Relaxed crystal structures

PaSi2 (P6/mmm), relaxed in r2SCAN:
{"group": "P6/mmm", "cell": {"a": 4.035, "c": 3.925}, "sites": [["Pa", "1a", 0, 0, 0], ["Si", "2d", "1/3", "2/3", 0.5]]}

Pd2Ga (P6/mmm), relaxed in r2SCAN:
{"group": "P6/mmm", "cell": {"a": 4.434, "c": 2.698}, "sites": [["Ga", "1a", 0, 0, 0], ["Pd", "2d", "1/3", "2/3", 0.5]]}
